Relaxed surfaces of Co (Fm-3m)

Miller indices refer to the conventional cell with roughly a = 3.5 Å. A slab's termination, or an adsorbate's site, needn't be the most stable one. Unless it was free, the lattice is the bulk crystal's, which may come from another functional.

A (111) slab with O added as an adsorbate (Co16O, net moment 27.3 μB), relaxed in RPBE with the first 8 atoms held:
17
Lattice="5.0275 0 0 -2.5138 4.354 0 0 0 20.1774" pbc="T T F"
Co 0 0 5.812
Co 2.514 0 5.812
Co -1.257 2.177 5.812
Co 1.257 2.177 5.812
Co 0 1.451 7.784
Co 2.514 1.451 7.784
Co -1.257 3.628 7.784
Co 1.257 3.628 7.784
Co 1.248 0.731 9.888
Co 3.779 0.731 9.888
Co 0 2.893 9.888
Co 2.514 2.903 9.885
Co 2.514 0 11.813
Co 0 0.041 11.911
Co -1.222 2.156 11.911
Co 1.221 2.156 11.913
O 2.514 2.903 13.031

A (111) slab with O added as an adsorbate (Co16O, net moment 27.8 μB), relaxed in RPBE with the first 8 atoms held:
17
Lattice="5.0275 0 0 -2.5138 4.354 0 0 0 20.1774" pbc="T T F"
Co 0 0 5.812
Co 2.514 0 5.812
Co -1.257 2.177 5.812
Co 1.257 2.177 5.812
Co 0 1.451 7.784
Co 2.514 1.451 7.784
Co -1.257 3.628 7.784
Co 1.257 3.628 7.784
Co 1.257 0.719 9.884
Co 3.771 0.726 9.879
Co -0.006 2.906 9.884
Co 2.52 2.906 9.884
Co 1.257 2.177 11.801
Co 2.539 0.015 11.931
Co 5.002 0.015 11.931
Co 3.771 2.148 11.931
O -1.257 3.628 13.08

A (111) slab with CO added as an adsorbate (CCo16O, net moment 27.6 μB), relaxed in RPBE with the first 8 atoms held:
18
Lattice="5.0275 0 0 -2.5138 4.354 0 0 0 20.1774" pbc="T T F"
Co 0 0 5.812
Co 2.514 0 5.812
Co -1.257 2.177 5.812
Co 1.257 2.177 5.812
Co 0 1.451 7.784
Co 2.514 1.451 7.784
Co -1.257 3.628 7.784
Co 1.257 3.628 7.784
Co 1.257 0.725 9.903
Co 3.772 0.725 9.902
Co 0.001 2.902 9.89
Co 2.514 2.903 9.903
Co -1.253 2.178 11.861
Co 1.255 2.178 11.861
Co 0.001 4.35 11.861
Co -2.513 4.353 11.98
C 5.019 0.005 13.744
O 5.011 0.01 14.908

A (111) slab with CO added as an adsorbate (CCo16O, net moment 27.3 μB), relaxed in RPBE with the first 8 atoms held:
18
Lattice="5.0275 0 0 -2.5138 4.354 0 0 0 20.1774" pbc="T T F"
Co 0 0 5.812
Co 2.514 0 5.812
Co -1.257 2.177 5.812
Co 1.257 2.177 5.812
Co 0 1.451 7.784
Co 2.514 1.451 7.784
Co -1.257 3.628 7.784
Co 1.257 3.628 7.784
Co 1.257 0.726 9.891
Co 3.771 0.726 9.878
Co 0 2.903 9.891
Co 2.514 2.903 9.891
Co 1.257 2.177 11.841
Co -1.257 2.179 11.917
Co -2.512 4.353 11.917
Co -0.001 4.353 11.917
C -1.257 3.628 13.3
O -1.257 3.628 14.489

A (111) slab with CO added as an adsorbate (CCo16O, net moment 27.3 μB), relaxed in RPBE with the first 8 atoms held:
18
Lattice="5.0275 0 0 -2.5138 4.354 0 0 0 20.1774" pbc="T T F"
Co 0 0 5.812
Co 2.514 0 5.812
Co -1.257 2.177 5.812
Co 1.257 2.177 5.812
Co 0 1.451 7.784
Co 2.514 1.451 7.784
Co -1.257 3.628 7.784
Co 1.257 3.628 7.784
Co 1.257 0.727 9.893
Co 3.77 0.722 9.882
Co 0.004 2.905 9.882
Co 2.51 2.905 9.882
Co -1.257 2.178 11.845
Co 1.256 2.187 11.909
Co 0.007 4.351 11.91
Co 2.505 4.351 11.91
C 1.257 0.723 13.272
O 1.255 0.727 14.463
